Relaxed structures: Cmcm ScGe(001) on Cmcm Ta3N5(001)

1 cell of ScGe(001) on 1 of Ta3N5(001), with [100] along [100]; the film is strained by +1.8% and −3.4% in the plane and +1.6% along its normal. The learned potential PET-MAD placed the film on the substrate, for up to three pairs of terminations. DFT then relaxed up to 6 Å on each side of the interface, with the rest of the substrate held and the rest of the film rigid, and the same atoms of each slab alone.

The interface (7 Ge, 25 N, 7 Sc and 15 Ta atoms), relaxed in r2SCAN+rVV10:
54
Lattice="3.874 0 0 1.937 5.1202 0 0 0 51.2" pbc="T T F"
N 1.934 2.02 6.8
Ta 3.871 1.461 7.065
N 1.935 4.817 7.522
Ta 1.936 3.241 8.625
N 3.873 2.507 8.735
N 1.939 4.658 10.133
N 1.937 1.987 10.536
Ta 3.876 1.38 10.734
Ta 1.937 3.752 11.947
N 3.874 3.158 12.087
N 3.874 0.482 12.554
Ta 3.874 2.016 13.898
N 1.937 2.694 13.898
N 3.874 0.482 15.242
N 3.874 3.158 15.709
Ta 1.937 3.752 15.849
Ta 3.874 1.369 17.083
N 1.937 1.963 17.223
N 1.937 4.639 17.69
N 3.874 2.426 19.034
Ta 1.937 3.104 19.034
N 1.937 4.639 20.378
N 1.937 1.963 20.845
Ta 3.874 1.369 20.985
Ta 1.937 3.752 22.219
N 3.874 3.158 22.359
N 3.874 0.482 22.826
Ta 3.874 2.016 24.17
N 1.937 2.694 24.17
N 3.874 0.482 25.514
N 3.874 3.158 25.981
Ta 1.937 3.752 26.121
Ta 3.874 1.374 27.345
N 1.937 1.968 27.5
N 1.938 4.643 27.956
N 3.874 2.39 29.331
Ta 1.937 3.128 29.325
N 1.937 4.676 30.626
Ta 3.873 1.317 31.185
N 1.937 2.124 31.162
Sc 1.934 3.684 32.597
Ge 1.936 0.66 33.057
Ge 3.873 3.982 34.836
Sc 3.874 1.217 34.856
Ge 1.938 0.671 36.792
Sc 1.936 3.485 36.782
Sc 3.875 1.19 38.719
Ge 3.873 3.98 38.719
Ge 1.938 0.664 40.611
Sc 1.94 3.439 40.6
Ge 3.876 3.913 42.524
Sc 3.875 1.091 42.567
Sc 1.941 3.418 44.373
Ge 1.942 0.35 44.533

The strained slab of Cmcm ScGe(001) alone (7 Ge and 7 Sc atoms), relaxed in r2SCAN+rVV10:
14
Lattice="3.874 0 0 1.937 5.1202 0 0 0 25.6" pbc="T T F"
Ge 1.939 0.337 6.947
Sc 1.937 3.383 7.123
Sc 3.877 1.096 8.936
Ge 3.876 3.94 8.96
Ge 1.941 0.677 10.88
Sc 1.939 3.437 10.893
Sc 3.877 1.163 12.802
Ge 3.876 3.954 12.802
Ge 1.94 0.637 14.695
Sc 1.942 3.413 14.683
Ge 3.879 3.886 16.607
Sc 3.878 1.064 16.65
Sc 1.944 3.392 18.456
Ge 1.944 0.324 18.617
